Relaxed structures from a DFT study of these cases:
- a top Cu atom (originally bonded to 3 O) carrying 2 acac (the surface has 2 H on its O atoms) on bare CuO(111)
- a top Cu atom (originally bonded to 3 O) carrying 1 acac (the surface has 1 H on its O atoms) on bare CuO(111)
- the etch reaction CuO(s) + 2 Hacac(g) → Cu(acac)2(g) + H2O(g) of bulk CuO (P21/c)
- the reaction Cu(acac)* + Hacac(g) → Cu(acac)2* + H* (on O) at a top Cu atom (originally bonded to 3 O) on bare CuO(111)
- the reaction Cu(acac)2* + 2 H* (on O) → Cu vacancy holding 2 H + Cu(acac)2(g) at a top Cu atom (originally bonded to 3 O) on bare CuO(111)
- the reaction Cu* + 2 Hacac(g) → Cu vacancy holding 2 H + Cu(acac)2(g) at a top Cu atom (originally bonded to 3 O) on bare CuO(111)

They can include metastable forms and reference structures, such as a clean host or a free molecule. Learned potentials proposed many of the starting structures, and made any amorphous part.

A slab (C10Cu64H16O68), relaxed in r2SCAN+rVV10 with the first 32 atoms held:
158
Lattice="11.4928 0 0 -4.6043 12.0532 0 0 0 27.5" pbc="T T F"
O -0.957 4.084 6
O 1.908 4.104 6.036
O 4.789 4.084 6
O 7.654 4.104 6.036
O -3.258 10.11 6.002
O -0.391 10.13 6.024
O 2.489 10.11 6.002
O 5.355 10.13 6.024
Cu 0.477 5.282 6.406
Cu 3.379 5.284 6.414
Cu 6.224 5.282 6.406
Cu 9.125 5.284 6.414
Cu -1.823 11.306 6.404
Cu 1.077 11.31 6.412
Cu 3.924 11.306 6.404
Cu 6.823 11.31 6.412
Cu 1.653 2.388 6.542
Cu 4.533 2.367 6.522
Cu 7.399 2.388 6.542
Cu 10.28 2.367 6.522
Cu -0.644 8.418 6.542
Cu 2.236 8.392 6.523
Cu 5.103 8.418 6.542
Cu 7.982 8.392 6.523
O 1.373 0.529 6.86
O 4.236 0.52 6.859
O 7.12 0.529 6.86
O 9.982 0.52 6.859
O 1.934 6.548 6.859
O 7.68 6.548 6.859
O -0.93 6.558 6.861
O 4.816 6.558 6.861
O 4.597 2.573 8.443
O 10.341 2.586 8.438
O 2.284 8.613 8.438
O 8.033 8.611 8.438
O 1.697 2.555 8.465
O 7.448 2.555 8.468
O -0.612 8.584 8.467
O 5.132 8.584 8.467
Cu 1.408 0.702 8.823
Cu 4.28 0.729 8.818
Cu 7.155 0.704 8.83
Cu 10.026 0.743 8.805
Cu -0.885 6.75 8.842
Cu 4.866 6.745 8.834
Cu 1.987 6.784 8.815
Cu 7.738 6.783 8.819
Cu 0.285 3.789 8.885
Cu 3.137 3.764 8.861
Cu 6.033 3.783 8.886
Cu 8.883 3.772 8.865
Cu -2.026 9.8 8.912
Cu 0.822 9.783 8.892
Cu 3.718 9.804 8.902
Cu 6.568 9.783 8.88
O 1.723 4.973 9.334
O 7.467 4.974 9.342
O 4.576 4.946 9.359
O -1.171 4.953 9.371
O -3.488 10.953 9.38
O -0.595 10.971 9.392
O 2.26 10.957 9.387
O 5.152 10.981 9.36
O 1.464 1.025 10.731
O 7.216 1.021 10.748
O 10.065 1.007 10.73
O 4.321 0.99 10.751
O 2.046 7.043 10.756
O 7.805 7.048 10.762
O -0.802 7.079 10.778
O 4.953 7.064 10.768
Cu 0.006 2.185 11.199
Cu 2.909 2.198 11.219
Cu 5.753 2.177 11.206
Cu 8.655 2.207 11.222
Cu 1.787 5.214 11.258
Cu 4.668 5.25 11.275
Cu 7.545 5.217 11.268
Cu -1.081 5.263 11.289
Cu -2.264 8.235 11.299
Cu 0.64 8.249 11.313
Cu 3.486 8.215 11.268
Cu 6.39 8.246 11.296
Cu -0.55 11.228 11.327
Cu 5.198 11.244 11.282
Cu -3.425 11.278 11.294
Cu 2.342 11.271 11.308
O 4.345 3.406 11.648
O 1.448 3.379 11.655
O 7.191 3.382 11.659
O 10.092 3.414 11.657
O 2.096 9.433 11.753
O 4.909 9.407 11.803
O 7.808 9.445 11.781
O -0.825 9.402 11.863
O 1.906 5.404 13.198
O 4.772 5.439 13.246
O 7.678 5.391 13.216
O 2.383 11.519 13.244
O -3.365 11.565 13.197
O -0.486 11.593 13.221
O 5.29 11.608 13.171
O -0.973 5.435 13.261
Cu -1.306 3.59 13.586
Cu 1.557 3.597 13.574
Cu 4.448 3.588 13.576
Cu 7.31 3.58 13.579
Cu 5.582 0.736 13.712
Cu 8.425 0.737 13.675
Cu -0.154 0.767 13.698
Cu 2.675 0.765 13.67
Cu 0.493 6.648 13.687
Cu 6.261 6.633 13.661
Cu -2.388 6.658 13.722
Cu 3.338 6.65 13.668
Cu 1.993 9.649 13.675
Cu -3.522 9.656 13.713
Cu 5.163 9.769 13.669
Cu -0.74 9.785 13.797
O 7.679 7.805 14.036
O 1.938 7.804 14.056
O 1.276 1.931 14.188
O 4.16 1.914 14.156
O 7.021 1.905 14.176
O 9.895 1.909 14.159
O -0.923 7.896 14.234
O 4.809 7.896 14.218
H -0.744 7.894 15.232
H 4.874 7.957 15.182
O 0.822 10.005 15.263
O 6.213 9.951 15.288
O -2.422 10.128 15.326
H 2.49 11.843 15.91
H 3.721 0.063 15.964
H 9.274 0.167 16.062
C 6.299 10.873 16.171
C -2.697 11.037 16.176
C 1.194 10.237 16.481
C -3.983 11.387 16.618
H 5.633 0.294 16.708
O -0.301 7.575 16.674
C 5.028 11.423 16.724
C 1.813 11.585 16.724
H 4.275 10.636 16.754
C -1.549 11.789 16.765
H 2.73 0.604 17.335
H 0.568 0.117 17.361
H -0.978 11.116 17.411
C 1.022 9.373 17.545
C 0.37 8.098 17.579
H 2.332 11.652 17.678
H 5.158 11.857 17.715
H 1.438 9.704 18.489
H -0.108 6.438 18.846
C 0.517 7.328 18.873
H 1.56 7.034 19.013
H 0.244 7.948 19.729

A slab (C10Cu64H16O68), relaxed in r2SCAN+rVV10 with the first 32 atoms held:
158
Lattice="11.4928 0 0 -4.6043 12.0532 0 0 0 27.5" pbc="T T F"
O -0.957 4.084 6
O 1.908 4.104 6.036
O 4.789 4.084 6
O 7.654 4.104 6.036
O -3.258 10.11 6.002
O -0.391 10.13 6.024
O 2.489 10.11 6.002
O 5.355 10.13 6.024
Cu 0.477 5.282 6.406
Cu 3.379 5.284 6.414
Cu 6.224 5.282 6.406
Cu 9.125 5.284 6.414
Cu -1.823 11.306 6.404
Cu 1.077 11.31 6.412
Cu 3.924 11.306 6.404
Cu 6.823 11.31 6.412
Cu 1.653 2.388 6.542
Cu 4.533 2.367 6.522
Cu 7.399 2.388 6.542
Cu 10.28 2.367 6.522
Cu -0.644 8.418 6.542
Cu 2.236 8.392 6.523
Cu 5.103 8.418 6.542
Cu 7.982 8.392 6.523
O 1.373 0.529 6.86
O 4.236 0.52 6.859
O 7.12 0.529 6.86
O 9.982 0.52 6.859
O 1.934 6.548 6.859
O 7.68 6.548 6.859
O -0.93 6.558 6.861
O 4.816 6.558 6.861
O 4.594 2.572 8.444
O 10.339 2.585 8.439
O 2.282 8.613 8.438
O 8.032 8.61 8.438
O 1.695 2.555 8.465
O 7.446 2.554 8.468
O -0.614 8.584 8.467
O 5.131 8.583 8.467
Cu 1.406 0.703 8.823
Cu 4.278 0.729 8.819
Cu 7.152 0.703 8.83
Cu 10.023 0.742 8.806
Cu -0.886 6.75 8.842
Cu 4.864 6.745 8.834
Cu 1.986 6.784 8.815
Cu 7.736 6.783 8.82
Cu 0.283 3.789 8.885
Cu 3.135 3.763 8.861
Cu 6.031 3.782 8.886
Cu 8.881 3.771 8.865
Cu -2.028 9.8 8.912
Cu 0.82 9.782 8.893
Cu 3.716 9.804 8.902
Cu 6.567 9.782 8.88
O 1.721 4.972 9.333
O 7.464 4.974 9.342
O 4.574 4.945 9.359
O -1.173 4.953 9.371
O -3.489 10.953 9.379
O -0.596 10.97 9.393
O 2.258 10.957 9.387
O 5.15 10.98 9.361
O 1.457 1.026 10.732
O 7.208 1.021 10.748
O 10.057 1.006 10.731
O 4.313 0.99 10.751
O 2.042 7.043 10.755
O 7.801 7.048 10.762
O -0.806 7.079 10.778
O 4.949 7.064 10.767
Cu -0.002 2.186 11.199
Cu 2.901 2.199 11.221
Cu 5.745 2.177 11.206
Cu 8.648 2.207 11.222
Cu 1.781 5.214 11.257
Cu 7.539 5.217 11.267
Cu -1.087 5.263 11.288
Cu 4.663 5.25 11.274
Cu -2.268 8.235 11.298
Cu 0.636 8.249 11.313
Cu 3.481 8.215 11.268
Cu 6.386 8.246 11.296
Cu -0.556 11.228 11.328
Cu 5.192 11.244 11.283
Cu -3.431 11.278 11.293
Cu 2.336 11.271 11.308
O 4.338 3.407 11.648
O 1.44 3.379 11.655
O 7.183 3.382 11.659
O 10.084 3.414 11.657
O 2.092 9.433 11.753
O 4.904 9.406 11.804
O 7.804 9.445 11.778
O -0.829 9.401 11.864
O 1.898 5.404 13.198
O 4.763 5.439 13.246
O 7.668 5.391 13.216
O 2.37 11.52 13.243
O -3.377 11.565 13.197
O -0.499 11.593 13.223
O 5.278 11.608 13.172
O -0.982 5.435 13.261
Cu -1.318 3.589 13.586
Cu 1.546 3.597 13.574
Cu 4.438 3.589 13.576
Cu 7.298 3.58 13.579
Cu 5.569 0.737 13.713
Cu 8.413 0.738 13.676
Cu -0.167 0.767 13.698
Cu 2.662 0.766 13.671
Cu 0.484 6.648 13.686
Cu 6.251 6.633 13.661
Cu -2.397 6.658 13.721
Cu 3.329 6.651 13.667
Cu 1.982 9.65 13.675
Cu -3.535 9.656 13.71
Cu 5.155 9.77 13.671
Cu -0.759 9.785 13.798
O 7.67 7.805 14.033
O 1.929 7.803 14.054
O 1.263 1.933 14.189
O 4.149 1.915 14.156
O 7.009 1.905 14.178
O 9.882 1.909 14.159
O -0.932 7.895 14.235
O 4.8 7.897 14.22
H -0.751 7.894 15.232
H 4.863 7.955 15.184
O 0.822 10.006 15.264
O 6.217 9.954 15.284
O -2.418 10.125 15.318
H 2.495 11.841 15.911
H 3.733 0.052 15.96
H 9.283 0.166 16.07
C 6.307 10.872 16.172
C -2.689 11.033 16.173
C 1.203 10.232 16.48
C -3.973 11.381 16.619
H 5.642 0.288 16.717
O -0.296 7.573 16.671
C 5.038 11.42 16.73
C 1.822 11.579 16.727
H 4.284 10.635 16.76
C -1.538 11.781 16.761
H 2.743 0.597 17.329
H 0.58 0.108 17.365
H -0.969 11.107 17.407
C 1.039 9.362 17.541
C 0.387 8.087 17.572
H 2.346 11.643 17.679
H 5.171 11.852 17.721
H 1.463 9.687 18.484
H -0.078 6.418 18.831
C 0.548 7.306 18.858
H 1.593 7.009 18.982
H 0.287 7.92 19.723

A slab (Cu63H2O64, net moment 1 μB), relaxed in r2SCAN+rVV10 with the first 32 atoms held:
129
Lattice="11.4928 0 0 -4.6043 12.0532 0 0 0 27.5" pbc="T T F"
O -0.957 4.084 6
O 1.908 4.104 6.036
O 4.789 4.084 6
O 7.654 4.104 6.036
O -3.258 10.11 6.002
O -0.391 10.13 6.024
O 2.489 10.11 6.002
O 5.355 10.13 6.024
Cu 0.477 5.282 6.406
Cu 3.379 5.284 6.414
Cu 6.224 5.282 6.406
Cu 9.125 5.284 6.414
Cu -1.823 11.306 6.404
Cu 1.077 11.31 6.412
Cu 3.924 11.306 6.404
Cu 6.823 11.31 6.412
Cu 1.653 2.388 6.542
Cu 4.533 2.367 6.522
Cu 7.399 2.388 6.542
Cu 10.28 2.367 6.522
Cu -0.644 8.418 6.542
Cu 2.236 8.392 6.523
Cu 5.103 8.418 6.542
Cu 7.982 8.392 6.523
O 1.373 0.529 6.86
O 4.236 0.52 6.859
O 7.12 0.529 6.86
O 9.982 0.52 6.859
O 1.934 6.548 6.859
O 7.68 6.548 6.859
O -0.93 6.558 6.861
O 4.816 6.558 6.861
O 4.585 2.576 8.439
O 10.331 2.585 8.44
O 2.287 8.61 8.441
O 8.037 8.609 8.441
O 1.686 2.559 8.466
O 7.436 2.558 8.466
O -0.609 8.587 8.473
O 5.138 8.588 8.465
Cu 1.409 0.712 8.828
Cu 4.277 0.731 8.817
Cu 7.152 0.713 8.829
Cu 10.026 0.748 8.814
Cu -0.891 6.744 8.832
Cu 4.855 6.74 8.823
Cu 1.982 6.773 8.813
Cu 7.727 6.773 8.814
Cu 0.275 3.787 8.892
Cu 3.125 3.762 8.869
Cu 6.02 3.782 8.892
Cu 8.87 3.768 8.872
Cu -2.021 9.813 8.902
Cu 0.826 9.792 8.887
Cu 3.724 9.813 8.894
Cu 6.574 9.794 8.872
O -1.184 4.948 9.367
O 4.562 4.941 9.361
O 1.711 4.966 9.356
O 7.454 4.967 9.358
O -3.48 10.969 9.371
O -0.589 10.973 9.418
O 2.265 10.969 9.372
O 5.159 10.994 9.356
O 1.467 1.028 10.749
O 4.319 1.02 10.735
O 4.921 7.054 10.744
O 7.209 1.027 10.751
O 10.065 1.002 10.753
O 2.034 7.022 10.754
O 7.768 7.023 10.755
O -0.824 7.06 10.768
Cu 0.006 2.183 11.217
Cu 2.905 2.211 11.237
Cu 5.75 2.192 11.222
Cu 8.65 2.202 11.24
Cu -2.296 8.198 11.242
Cu 3.465 8.211 11.219
Cu 6.357 8.232 11.24
Cu 1.756 5.214 11.297
Cu 7.488 5.216 11.297
Cu -1.123 5.254 11.291
Cu 4.621 5.26 11.284
Cu 0.629 8.213 11.263
Cu 5.204 11.249 11.298
Cu -3.41 11.283 11.296
Cu 2.32 11.283 11.298
Cu -0.539 11.287 11.366
O 10.086 3.409 11.646
O 1.438 3.385 11.677
O 4.337 3.418 11.661
O 7.193 3.382 11.68
O 2.049 9.431 11.654
O 4.898 9.414 11.673
O 7.797 9.433 11.652
O -0.837 9.418 11.807
H -0.857 9.376 12.787
O 4.65 5.47 13.246
O -0.459 11.658 13.201
O -1.095 5.436 13.264
O 1.805 5.44 13.256
O 7.511 5.449 13.252
O -3.355 11.466 13.256
O 2.364 11.473 13.259
O 5.26 11.472 13.255
Cu -1.352 3.57 13.573
Cu 1.508 3.593 13.598
Cu 4.381 3.619 13.588
Cu 7.251 3.603 13.605
Cu 2.077 9.62 13.575
Cu 4.941 9.638 13.594
Cu 7.808 9.616 13.572
Cu -0.162 0.68 13.704
Cu 2.703 0.732 13.688
Cu 5.567 0.748 13.714
Cu 8.42 0.683 13.697
Cu -2.54 6.671 13.719
Cu 0.369 6.68 13.698
Cu 3.244 6.731 13.711
Cu 6.082 6.731 13.704
O 1.263 1.881 14.125
O 7.026 1.891 14.131
O 9.898 1.855 14.069
O -1.081 7.921 14.084
O 1.799 7.893 14.085
O 4.673 7.928 14.13
O 7.561 7.895 14.107
O 4.146 1.944 14.179
H -1.063 8.252 14.99

A slab (Cu63H2O64, net moment 1 μB), relaxed in r2SCAN+rVV10 with the first 32 atoms held:
129
Lattice="11.4928 0 0 -4.6043 12.0532 0 0 0 27.5" pbc="T T F"
O -0.957 4.084 6
O 1.908 4.104 6.036
O 4.789 4.084 6
O 7.654 4.104 6.036
O -3.258 10.11 6.002
O -0.391 10.13 6.024
O 2.489 10.11 6.002
O 5.355 10.13 6.024
Cu 0.477 5.282 6.406
Cu 3.379 5.284 6.414
Cu 6.224 5.282 6.406
Cu 9.125 5.284 6.414
Cu -1.823 11.306 6.404
Cu 1.077 11.31 6.412
Cu 3.924 11.306 6.404
Cu 6.823 11.31 6.412
Cu 1.653 2.388 6.542
Cu 4.533 2.367 6.522
Cu 7.399 2.388 6.542
Cu 10.28 2.367 6.522
Cu -0.644 8.418 6.542
Cu 2.236 8.392 6.523
Cu 5.103 8.418 6.542
Cu 7.982 8.392 6.523
O 1.373 0.529 6.86
O 4.236 0.52 6.859
O 7.12 0.529 6.86
O 9.982 0.52 6.859
O 1.934 6.548 6.859
O 7.68 6.548 6.859
O -0.93 6.558 6.861
O 4.816 6.558 6.861
O 4.575 2.573 8.446
O 10.318 2.586 8.44
O 2.288 8.613 8.44
O 8.039 8.61 8.439
O 1.675 2.555 8.468
O 7.424 2.565 8.465
O -0.604 8.585 8.464
O 5.139 8.589 8.464
Cu 1.406 0.703 8.83
Cu 4.273 0.726 8.826
Cu 7.146 0.718 8.824
Cu 10.021 0.748 8.812
Cu -0.897 6.746 8.829
Cu 4.848 6.745 8.822
Cu 1.971 6.78 8.816
Cu 7.726 6.78 8.818
Cu 0.265 3.787 8.888
Cu 3.112 3.761 8.866
Cu 6.009 3.786 8.889
Cu 8.857 3.772 8.866
Cu -2.014 9.803 8.918
Cu 0.825 9.791 8.89
Cu 3.725 9.816 8.89
Cu 6.577 9.792 8.871
O -1.195 4.947 9.356
O 4.549 4.945 9.354
O 1.7 4.97 9.35
O 7.443 4.976 9.357
O -3.479 10.956 9.379
O -0.586 10.974 9.412
O 2.267 10.974 9.365
O 5.161 10.994 9.355
O 7.198 1.037 10.747
O 4.908 7.058 10.746
O 1.457 1.016 10.751
O 4.311 0.985 10.756
O 10.053 1.003 10.755
O 2 7.04 10.756
O 7.771 7.046 10.765
O -0.84 7.052 10.756
Cu 0 2.178 11.21
Cu 2.897 2.194 11.226
Cu 5.737 2.185 11.216
Cu 8.636 2.211 11.228
Cu 3.44 8.216 11.213
Cu 6.353 8.25 11.224
Cu -2.285 8.252 11.237
Cu -1.126 5.25 11.273
Cu 1.743 5.226 11.287
Cu 7.485 5.238 11.293
Cu 4.61 5.256 11.268
Cu 0.579 8.259 11.254
Cu 5.199 11.248 11.293
Cu -3.404 11.261 11.303
Cu 2.311 11.294 11.287
Cu -0.565 11.209 11.382
O 10.078 3.403 11.642
O 2.041 9.45 11.648
O 1.433 3.384 11.67
O 4.324 3.407 11.651
O 7.178 3.403 11.675
O 4.882 9.414 11.671
O 7.77 9.424 11.732
O -0.854 9.386 11.763
O 1.818 5.449 13.248
O 4.643 5.454 13.233
O -0.5 11.692 13.203
O -1.067 5.4 13.251
O 7.526 5.491 13.275
O 2.343 11.494 13.256
O 5.261 11.478 13.257
O -3.317 11.555 13.267
H -1.008 8.615 13.51
Cu 1.521 3.61 13.589
Cu 4.353 3.611 13.574
Cu 7.261 3.622 13.595
Cu 10.13 3.551 13.566
Cu 2.046 9.634 13.559
Cu 4.969 9.639 13.587
Cu -0.174 0.711 13.714
Cu 8.411 0.684 13.694
Cu 2.708 0.764 13.7
Cu 5.547 0.755 13.697
Cu -2.472 6.646 13.697
Cu 0.384 6.688 13.683
Cu 3.252 6.742 13.695
Cu 6.068 6.691 13.704
Cu -3.641 9.762 13.68
O 1.284 1.897 14.133
O 7.013 1.904 14.095
O 9.876 1.854 14.114
O -1.067 7.854 14.13
O 1.819 7.905 14.064
O 4.711 7.916 14.128
O 4.118 1.939 14.19
O 7.587 7.946 14.312
H 7.582 7.95 15.279

A slab (Cu63H2O64, net moment 3 μB), relaxed in r2SCAN+rVV10 with the first 32 atoms held:
129
Lattice="11.4928 0 0 -4.6043 12.0532 0 0 0 27.5" pbc="T T F"
O -0.957 4.084 6
O 1.908 4.104 6.036
O 4.789 4.084 6
O 7.654 4.104 6.036
O -3.258 10.11 6.002
O -0.391 10.13 6.024
O 2.489 10.11 6.002
O 5.355 10.13 6.024
Cu 0.477 5.282 6.406
Cu 3.379 5.284 6.414
Cu 6.224 5.282 6.406
Cu 9.125 5.284 6.414
Cu -1.823 11.306 6.404
Cu 1.077 11.31 6.412
Cu 3.924 11.306 6.404
Cu 6.823 11.31 6.412
Cu 1.653 2.388 6.542
Cu 4.533 2.367 6.522
Cu 7.399 2.388 6.542
Cu 10.28 2.367 6.522
Cu -0.644 8.418 6.542
Cu 2.236 8.392 6.523
Cu 5.103 8.418 6.542
Cu 7.982 8.392 6.523
O 1.373 0.529 6.86
O 4.236 0.52 6.859
O 7.12 0.529 6.86
O 9.982 0.52 6.859
O 1.934 6.548 6.859
O 7.68 6.548 6.859
O -0.93 6.558 6.861
O 4.816 6.558 6.861
O 4.577 2.579 8.445
O 10.322 2.588 8.44
O 2.29 8.61 8.44
O 8.037 8.612 8.44
O 1.677 2.567 8.464
O 7.427 2.559 8.465
O -0.606 8.582 8.464
O 5.139 8.586 8.466
Cu 1.401 0.719 8.815
Cu 4.273 0.734 8.82
Cu 7.146 0.714 8.825
Cu 10.018 0.753 8.812
Cu -0.892 6.741 8.833
Cu 4.858 6.742 8.827
Cu 1.979 6.779 8.819
Cu 7.732 6.777 8.822
Cu 0.265 3.794 8.891
Cu 3.118 3.77 8.868
Cu 6.015 3.785 8.897
Cu 8.859 3.772 8.87
Cu -2.016 9.806 8.905
Cu 0.825 9.787 8.883
Cu 3.724 9.813 8.89
Cu 6.576 9.793 8.866
O 5.16 10.996 9.348
O -1.194 4.947 9.37
O 4.556 4.947 9.366
O 1.702 4.974 9.357
O 7.447 4.974 9.357
O -3.48 10.973 9.36
O -0.586 10.978 9.392
O 2.264 10.968 9.364
O 1.44 1.041 10.734
O 4.29 0.986 10.752
O 7.193 1.021 10.753
O 10.042 1.006 10.758
O -0.819 7.048 10.76
O 2.019 7.04 10.762
O 7.789 7.033 10.766
O 4.926 7.052 10.753
Cu -0.02 2.194 11.206
Cu 2.883 2.21 11.211
Cu 5.725 2.188 11.212
Cu 8.619 2.221 11.219
Cu -2.266 8.243 11.228
Cu 3.462 8.213 11.218
Cu 6.376 8.233 11.241
Cu 1.736 5.23 11.293
Cu 7.471 5.208 11.304
Cu -1.141 5.254 11.295
Cu 4.618 5.255 11.289
Cu 0.6 8.257 11.251
Cu -0.58 11.21 11.344
Cu 5.201 11.245 11.281
Cu -3.403 11.298 11.273
Cu 2.313 11.287 11.289
O 4.304 3.41 11.647
O 1.415 3.391 11.675
O 7.161 3.365 11.652
O 10.066 3.405 11.651
O -0.833 9.394 11.732
O 2.061 9.448 11.661
O 4.908 9.409 11.669
O 7.796 9.468 11.663
O 7.496 5.508 13.24
O 5.279 11.462 13.246
O -0.556 11.666 13.176
O -1.127 5.413 13.275
O 1.793 5.438 13.263
O 4.644 5.45 13.265
O -3.312 11.537 13.253
O 2.34 11.514 13.283
H -0.979 8.644 13.485
Cu 1.517 3.602 13.593
Cu 4.342 3.602 13.58
Cu 10.049 3.567 13.585
Cu 2.052 9.623 13.569
Cu 4.947 9.623 13.584
Cu -3.604 9.654 13.567
Cu 8.444 0.642 13.714
Cu -0.174 0.697 13.706
Cu 2.687 0.733 13.682
Cu 5.509 0.705 13.713
Cu 7.272 3.72 13.724
Cu -2.532 6.721 13.675
Cu 0.344 6.681 13.685
Cu 3.234 6.722 13.7
Cu 6.076 6.75 13.687
O 1.8 7.894 14.044
O 7.545 7.943 14.046
O 9.87 1.835 14.129
O 1.299 1.869 14.124
O -1.071 7.889 14.105
O 4.66 7.919 14.123
O 4.079 1.888 14.18
O 7.013 1.928 14.352
H 7.024 1.934 15.318

A slab (Cu63H2O64, net moment 1 μB), relaxed in r2SCAN+rVV10 with the first 32 atoms held:
129
Lattice="11.4928 0 0 -4.6043 12.0532 0 0 0 27.5" pbc="T T F"
O -0.957 4.084 6
O 1.908 4.104 6.036
O 4.789 4.084 6
O 7.654 4.104 6.036
O -3.258 10.11 6.002
O -0.391 10.13 6.024
O 2.489 10.11 6.002
O 5.355 10.13 6.024
Cu 0.477 5.282 6.406
Cu 3.379 5.284 6.414
Cu 6.224 5.282 6.406
Cu 9.125 5.284 6.414
Cu -1.823 11.306 6.404
Cu 1.077 11.31 6.412
Cu 3.924 11.306 6.404
Cu 6.823 11.31 6.412
Cu 1.653 2.388 6.542
Cu 4.533 2.367 6.522
Cu 7.399 2.388 6.542
Cu 10.28 2.367 6.522
Cu -0.644 8.418 6.542
Cu 2.236 8.392 6.523
Cu 5.103 8.418 6.542
Cu 7.982 8.392 6.523
O 1.373 0.529 6.86
O 4.236 0.52 6.859
O 7.12 0.529 6.86
O 9.982 0.52 6.859
O 1.934 6.548 6.859
O 7.68 6.548 6.859
O -0.93 6.558 6.861
O 4.816 6.558 6.861
O 4.586 2.575 8.439
O 10.331 2.585 8.439
O 2.28 8.611 8.441
O 8.031 8.61 8.441
O 1.686 2.559 8.466
O 7.437 2.558 8.466
O -0.616 8.588 8.473
O 5.132 8.589 8.465
Cu 1.408 0.713 8.828
Cu 4.276 0.732 8.817
Cu 7.152 0.713 8.829
Cu 10.025 0.748 8.814
Cu -0.895 6.745 8.831
Cu 4.851 6.741 8.823
Cu 1.978 6.773 8.813
Cu 7.722 6.774 8.813
Cu 0.276 3.787 8.892
Cu 3.125 3.762 8.869
Cu 6.021 3.782 8.892
Cu 8.87 3.768 8.872
Cu -2.027 9.814 8.902
Cu 0.819 9.793 8.887
Cu 3.718 9.814 8.894
Cu 6.568 9.795 8.872
O -1.183 4.948 9.367
O 4.562 4.942 9.36
O 1.711 4.966 9.356
O 7.454 4.967 9.357
O -3.486 10.97 9.371
O -0.595 10.974 9.418
O 2.26 10.97 9.372
O 5.153 10.995 9.356
O 1.468 1.028 10.749
O 4.32 1.02 10.735
O 4.91 7.056 10.744
O 7.21 1.027 10.751
O 10.067 1.002 10.753
O 2.023 7.023 10.754
O 7.757 7.025 10.755
O -0.835 7.062 10.768
Cu 0.007 2.183 11.218
Cu 2.907 2.211 11.237
Cu 5.752 2.191 11.222
Cu 8.652 2.202 11.241
Cu -2.307 8.199 11.242
Cu 3.453 8.213 11.219
Cu 6.346 8.233 11.24
Cu 1.752 5.215 11.297
Cu 7.484 5.216 11.296
Cu -1.127 5.255 11.291
Cu 4.616 5.26 11.284
Cu 0.618 8.214 11.262
Cu 5.197 11.249 11.298
Cu -3.417 11.283 11.297
Cu 2.313 11.284 11.297
Cu -0.545 11.287 11.367
O 10.088 3.409 11.646
O 1.44 3.384 11.677
O 4.339 3.418 11.66
O 7.195 3.382 11.68
O 2.037 9.432 11.654
O 4.886 9.416 11.673
O 7.786 9.435 11.653
O -0.849 9.419 11.806
H -0.867 9.376 12.787
O 4.642 5.471 13.246
O -0.469 11.658 13.202
O -1.104 5.437 13.263
O 1.797 5.441 13.256
O 7.503 5.45 13.252
O -3.365 11.467 13.256
O 2.354 11.474 13.258
O 5.251 11.473 13.255
Cu -1.359 3.571 13.573
Cu 1.501 3.593 13.598
Cu 4.375 3.621 13.588
Cu 7.243 3.604 13.605
Cu 2.067 9.621 13.575
Cu 4.931 9.639 13.594
Cu 7.798 9.617 13.573
Cu -0.171 0.681 13.705
Cu 2.693 0.733 13.687
Cu 5.556 0.749 13.713
Cu 8.41 0.684 13.696
Cu -2.548 6.672 13.719
Cu 0.36 6.681 13.697
Cu 3.235 6.732 13.711
Cu 6.074 6.733 13.703
O 1.252 1.881 14.126
O 7.016 1.891 14.13
O 9.887 1.856 14.068
O -1.09 7.923 14.084
O 1.791 7.895 14.085
O 4.664 7.929 14.13
O 7.552 7.895 14.108
O 4.136 1.946 14.177
H -1.071 8.254 14.989
